Relaxed surfaces of USb2O6 (C2/m)

Miller indices refer to the conventional cell with roughly a = 13.5 Å, b = 4.0 Å, c = 5.1 Å, beta = 104.2°. A slab's termination, or an adsorbate's site, needn't be the most stable one. Unless it was free, the lattice is the bulk crystal's, which may come from another functional.

A (001) slab (18 O, 6 Sb and 3 U atoms), relaxed in r2SCAN+rVV10:
27
Lattice="3.9751 0 0 1.9876 6.7711 0 0 0 28.5662" pbc="T T F"
O 3.975 1.943 7.778
Sb 3.975 5.033 8.092
O 1.988 0.087 8.802
O 1.988 5.14 8.857
U 3.975 1.212 9.41
O 3.975 3.986 9.845
O 1.988 2.273 10.077
Sb 1.988 4.124 10.686
O 3.975 0.452 11.062
O 3.975 3.149 12.608
Sb 3.975 6.295 12.985
O 1.988 1.363 13.662
O 1.988 6.44 13.815
U 3.975 2.438 14.283
O 3.975 5.207 14.751
O 1.988 3.513 14.904
Sb 1.988 5.353 15.581
O 3.975 1.727 15.959
O 3.975 4.424 17.505
Sb 1.988 0.753 17.88
O 1.988 2.603 18.489
O 3.975 0.89 18.722
U 3.975 3.665 19.157
O 3.975 6.507 19.71
O 1.988 4.79 19.764
Sb 1.988 6.615 20.474
O 3.975 2.933 20.788

A (001) slab (30 O, 10 Sb and 5 U atoms), relaxed in r2SCAN+rVV10 with the first 17 atoms held:
45
Lattice="3.9751 0 0 1.9876 6.7711 0 0 0 38.3753" pbc="T T F"
O 3.975 5.212 14.755
O 1.988 3.514 14.91
Sb 1.988 5.354 15.581
O 3.975 1.719 15.952
O 3.975 4.376 17.519
Sb 1.988 0.741 17.89
O 1.988 2.581 18.561
O 3.975 0.883 18.716
U 3.975 3.657 19.188
O 3.975 6.432 19.659
O 1.988 4.733 19.814
Sb 1.988 6.573 20.485
O 3.975 2.938 20.856
O 3.975 5.595 22.424
Sb 1.988 1.96 22.794
O 1.988 3.8 23.466
O 3.975 2.102 23.621
O 3.975 1.941 7.781
Sb 3.975 5.032 8.093
O 1.988 0.085 8.804
O 1.988 5.139 8.858
U 3.975 1.209 9.412
O 3.975 3.985 9.846
O 1.988 2.272 10.078
Sb 1.988 4.123 10.687
O 3.975 0.45 11.065
O 3.975 3.157 12.61
Sb 3.975 6.296 12.985
O 1.988 1.365 13.657
O 1.988 6.438 13.815
U 3.975 2.438 14.283
U 3.975 4.877 24.093
O 1.988 0.877 24.56
O 1.988 5.949 24.718
Sb 3.975 1.019 25.391
O 3.975 4.158 25.765
O 1.988 0.093 27.311
Sb 1.988 3.192 27.688
O 1.988 5.042 28.298
O 3.975 3.33 28.529
U 3.975 6.105 28.963
O 1.988 2.175 29.517
O 3.975 0.459 29.571
Sb 3.975 2.283 30.282
O 3.975 5.373 30.595
